Relaxed structures: C2/m NbAs2(10-1) on P63/mmc BaAgP(10-10)

4 cells of NbAs2(10-1) on 3 of BaAgP(10-10), with [101] along [0001]; the film is strained by +1.2% and −1.2% in the plane and +0.1% along its normal. The learned potential PET-MAD placed the film on the substrate, for up to three pairs of terminations. DFT then relaxed up to 6 Å on each side of the interface, with the rest of the substrate held and the rest of the film rigid, and the same atoms of each slab alone.

The interface (36 Ag, 64 As, 36 Ba, 32 Nb and 36 P atoms), relaxed in r2SCAN+rVV10:
204
Lattice="0 8.8647 0 -13.4512 0 0 0 0 51.2" pbc="T T F"
Ag -11.208 6.646 6.531
Ag -6.724 6.646 6.531
Ag -2.241 6.646 6.531
P -13.449 6.645 7.496
P -8.966 6.645 7.496
P -4.482 6.645 7.496
Ba -11.205 0.033 8.812
Ba -6.721 0.033 8.812
Ba -2.237 0.033 8.812
Ba -11.21 4.402 8.813
Ba -6.726 4.402 8.813
Ba -2.243 4.402 8.813
P -8.967 2.22 10.037
P -4.483 2.22 10.037
P 0 2.22 10.037
Ag -8.969 6.648 10.071
Ag -4.485 6.648 10.071
Ag -0.002 6.648 10.071
P -11.211 6.653 11.34
P -6.727 6.653 11.34
P -2.243 6.653 11.34
Ag -11.205 2.215 11.388
Ag -6.721 2.215 11.388
Ag -2.237 2.215 11.388
Ba -8.967 0 12.666
Ba -4.484 0 12.666
Ba 0 0 12.666
Ba -8.967 4.432 12.666
Ba -4.484 4.432 12.666
Ba 0 4.432 12.666
P -11.209 2.216 13.961
P -6.726 2.216 13.961
P -2.242 2.216 13.961
Ag -11.209 6.649 13.961
Ag -6.726 6.649 13.961
Ag -2.242 6.649 13.961
Ag -8.967 2.216 15.255
Ag -4.484 2.216 15.255
Ag 0 2.216 15.255
P -8.967 6.649 15.255
P -4.484 6.649 15.255
P 0 6.649 15.255
Ba -11.209 0 16.549
Ba -6.726 0 16.549
Ba -2.242 0 16.549
Ba -11.209 4.432 16.549
Ba -6.726 4.432 16.549
Ba -2.242 4.432 16.549
P -8.967 2.216 17.844
P -4.484 2.216 17.844
P 0 2.216 17.844
Ag -8.967 6.649 17.844
Ag -4.484 6.649 17.844
Ag 0 6.649 17.844
Ag -11.209 2.216 19.138
Ag -6.726 2.216 19.138
Ag -2.242 2.216 19.138
P -11.209 6.649 19.138
P -6.726 6.649 19.138
P -2.242 6.649 19.138
Ba -8.967 0 20.432
Ba -4.484 0 20.432
Ba 0 0 20.432
Ba -8.967 4.432 20.432
Ba -4.484 4.432 20.432
Ba 0 4.432 20.432
P -11.209 2.216 21.727
P -6.726 2.216 21.727
P -2.242 2.216 21.727
Ag -11.209 6.649 21.727
Ag -6.726 6.649 21.727
Ag -2.242 6.649 21.727
Ag -8.967 2.216 23.021
Ag -4.484 2.216 23.021
Ag 0 2.216 23.021
P -8.967 6.649 23.021
P -4.484 6.649 23.021
P 0 6.649 23.021
Ba -11.209 0 24.315
Ba -6.726 0 24.315
Ba -2.242 0 24.315
Ba -11.209 4.432 24.315
Ba -6.726 4.432 24.315
Ba -2.242 4.432 24.315
P -9.003 2.237 25.631
P -4.451 2.236 25.631
Ag -8.972 6.56 25.572
Ag -4.481 6.56 25.572
Ag -0.001 6.577 25.572
P -0.002 2.197 25.731
Ag -6.727 2.224 26.747
P -11.22 6.593 26.843
P -6.727 6.609 26.845
P -2.234 6.594 26.842
Ag -11.217 2.369 26.971
Ag -2.239 2.369 26.973
Ba -8.986 8.724 27.999
Ba -4.466 8.724 28.003
Ba -0.002 8.635 28.153
Ba -8.87 4.577 28.443
Ba -4.592 4.577 28.444
Ba -0.005 4.635 28.432
P -6.734 2.071 29.177
P -11.15 2.468 29.652
P -2.319 2.468 29.653
Ag -8.841 1.741 30.518
Ag -4.63 1.74 30.52
Ag -0.01 1.784 30.463
As -11.818 7.703 31.018
As -8.457 7.718 31.048
As -5.024 7.718 31.048
As -1.663 7.704 31.017
As -11.644 4.019 31.466
As -1.834 4.02 31.465
As -8.387 4.153 31.73
As -5.095 4.152 31.73
Nb -0.015 5.897 32.125
Nb -10.092 5.976 32.265
Nb -6.741 6.012 32.292
Nb -3.39 5.976 32.264
Nb -6.741 0.127 32.745
Nb -0.016 0.023 32.818
Nb -10.119 0.08 32.781
Nb -3.362 0.079 32.782
As -11.814 2.11 33.183
As -8.445 2.12 33.232
As -5.037 2.12 33.232
As -1.669 2.11 33.184
As -11.815 7.156 33.944
As -1.667 7.156 33.943
As -8.427 7.256 33.997
As -5.055 7.255 33.996
As -10.109 4.735 34.645
As -3.375 4.735 34.644
As -0.016 4.725 34.603
As -6.742 4.746 34.664
As -10.124 0.954 35.296
As -6.742 0.956 35.299
As -3.36 0.954 35.296
As -0.016 0.96 35.294
Nb -11.791 2.963 35.79
Nb -8.427 2.957 35.807
Nb -5.057 2.957 35.807
Nb -1.693 2.963 35.79
Nb -11.786 5.979 36.384
Nb -8.423 5.979 36.384
Nb -5.06 5.979 36.384
Nb -1.698 5.979 36.384
As -10.105 7.982 36.911
As -6.742 7.982 36.911
As -3.379 7.982 36.911
As -0.016 7.982 36.911
As -10.105 4.213 37.557
As -6.742 4.213 37.557
As -3.379 4.213 37.557
As -0.016 4.213 37.557
As -11.786 1.745 38.277
As -8.423 1.745 38.277
As -5.06 1.745 38.277
As -1.697 1.745 38.277
As -11.786 6.84 38.924
As -8.423 6.84 38.924
As -5.061 6.84 38.924
As -1.698 6.84 38.924
Nb -10.105 8.844 39.451
Nb -6.742 8.844 39.451
Nb -3.379 8.844 39.451
Nb -0.016 8.844 39.451
Nb -10.107 3.017 40.04
Nb -6.744 3.017 40.04
Nb -3.381 3.017 40.04
Nb -0.018 3.017 40.04
As -11.788 5.026 40.527
As -8.425 5.026 40.527
As -5.062 5.026 40.527
As -1.7 5.026 40.527
As -11.788 1.258 41.178
As -8.425 1.258 41.178
As -5.062 1.258 41.178
As -1.699 1.258 41.178
As -10.107 7.619 41.836
As -6.744 7.619 41.836
As -3.381 7.619 41.836
As -0.019 7.619 41.836
As -10.103 3.832 42.678
As -6.74 3.832 42.678
As -3.377 3.832 42.678
As -0.014 3.832 42.678
Nb -11.787 5.9 43.029
Nb -8.424 5.9 43.029
Nb -5.061 5.9 43.029
Nb -1.699 5.9 43.029
Nb -11.79 0.039 43.547
Nb -8.428 0.039 43.547
Nb -5.065 0.039 43.547
Nb -1.702 0.039 43.547
As -10.105 1.948 44.207
As -6.742 1.948 44.207
As -3.379 1.948 44.207
As -0.016 1.948 44.207
As -10.104 7.122 44.703
As -6.741 7.122 44.703
As -3.378 7.122 44.703
As -0.015 7.122 44.703

The strained slab of C2/m NbAs2(10-1) alone (64 As and 32 Nb atoms), relaxed in r2SCAN+rVV10:
96
Lattice="0 8.8647 0 -13.4512 0 0 0 0 26.88" pbc="T T F"
As -11.787 7.788 6.61
As -8.424 7.788 6.61
As -5.061 7.788 6.61
As -1.698 7.788 6.61
As -11.787 4.087 7.175
As -8.424 4.087 7.175
As -5.061 4.087 7.175
As -1.698 4.087 7.175
Nb -10.105 5.972 7.763
Nb -6.742 5.972 7.763
Nb -3.38 5.972 7.763
Nb -0.017 5.972 7.763
Nb -10.105 0.104 8.315
Nb -6.742 0.103 8.315
Nb -3.38 0.103 8.315
Nb -0.017 0.103 8.315
As -11.787 2.17 8.691
As -8.424 2.17 8.691
As -5.061 2.17 8.691
As -1.698 2.17 8.691
As -11.787 7.219 9.489
As -8.424 7.219 9.489
As -5.061 7.219 9.489
As -1.698 7.219 9.489
As -10.106 4.757 10.169
As -6.743 4.757 10.169
As -3.38 4.757 10.169
As -0.018 4.757 10.169
As -10.106 0.952 10.833
As -6.743 0.952 10.833
As -3.38 0.952 10.833
As -0.018 0.952 10.833
Nb -11.787 2.955 11.308
Nb -8.424 2.955 11.308
Nb -5.062 2.955 11.308
Nb -1.699 2.955 11.308
Nb -11.787 5.978 11.905
Nb -8.424 5.978 11.905
Nb -5.062 5.978 11.905
Nb -1.699 5.978 11.905
As -10.106 7.981 12.433
As -6.743 7.981 12.433
As -3.38 7.981 12.433
As -0.018 7.981 12.433
As -10.106 4.212 13.079
As -6.743 4.212 13.079
As -3.38 4.212 13.079
As -0.018 4.212 13.079
As -11.787 1.744 13.799
As -8.424 1.744 13.799
As -5.061 1.744 13.799
As -1.699 1.744 13.799
As -11.787 6.839 14.445
As -8.424 6.839 14.445
As -5.062 6.839 14.445
As -1.699 6.839 14.445
Nb -10.106 8.843 14.973
Nb -6.743 8.843 14.973
Nb -3.38 8.843 14.973
Nb -0.018 8.843 14.973
Nb -10.108 3.015 15.562
Nb -6.745 3.015 15.562
Nb -3.382 3.015 15.562
Nb -0.019 3.015 15.562
As -11.789 5.024 16.049
As -8.426 5.024 16.049
As -5.063 5.024 16.049
As -1.701 5.024 16.049
As -11.789 1.256 16.7
As -8.426 1.256 16.7
As -5.063 1.256 16.7
As -1.701 1.256 16.7
As -10.108 7.618 17.358
As -6.745 7.618 17.358
As -3.383 7.618 17.358
As -0.02 7.618 17.358
As -10.104 3.83 18.2
As -6.741 3.83 18.2
As -3.378 3.83 18.2
As -0.016 3.83 18.2
Nb -11.788 5.899 18.55
Nb -8.425 5.899 18.55
Nb -5.063 5.899 18.55
Nb -1.7 5.899 18.55
Nb -11.792 0.038 19.069
Nb -8.429 0.038 19.069
Nb -5.066 0.038 19.069
Nb -1.703 0.038 19.069
As -10.106 1.946 19.729
As -6.743 1.946 19.729
As -3.38 1.946 19.729
As -0.018 1.946 19.729
As -10.105 7.121 20.225
As -6.742 7.121 20.225
As -3.379 7.121 20.225
As -0.017 7.121 20.225
